Relaxed structures: CdCl2 on HfSe2

In the stack, the two sheets are strained by up to about 3% to share a cell.

The stack (Cd7Cl14Hf7Se14), relaxed in r2SCAN+rVV10:
42
Lattice="10.0292 0 0 5.0146 8.6855 0 0 0 23.4323" pbc="T T F"
Se 4.299 0.828 7.018
Se 10.745 2.069 7.017
Se 7.164 3.309 7.018
Se 3.582 4.549 7.017
Se 10.03 5.79 7.019
Se 6.448 7.031 7.017
Se 12.894 8.272 7.017
Hf -0.001 0 8.557
Hf 6.447 1.24 8.557
Hf 2.866 2.483 8.558
Hf 9.313 3.722 8.559
Hf 5.732 4.962 8.557
Hf 12.178 6.204 8.559
Hf 8.597 7.445 8.558
Se 2.147 0.418 10.088
Se 8.593 1.652 10.096
Se 5.016 2.896 10.102
Se 11.46 4.136 10.103
Se 7.884 5.38 10.098
Se 4.301 6.613 10.088
Se 10.746 7.857 10.102
Cl 6.042 0.999 13.506
Cl 9.628 2.24 13.515
Cl 3.176 3.477 13.508
Cl 6.751 4.718 13.514
Cl 10.338 5.96 13.506
Cl 13.918 7.207 13.522
Cl 7.477 8.436 13.523
Cd 0.311 0.171 14.983
Cd 3.892 1.412 14.981
Cd 7.473 2.651 14.98
Cd 11.057 3.892 14.978
Cd 4.606 5.132 14.981
Cd 8.192 6.372 14.981
Cd 11.769 7.616 14.979
Cl 8.19 0.583 16.449
Cl 1.744 1.826 16.449
Cl 5.324 3.064 16.449
Cl 8.907 4.305 16.448
Cl 12.488 5.547 16.448
Cl 6.04 6.788 16.449
Cl 9.624 8.029 16.449
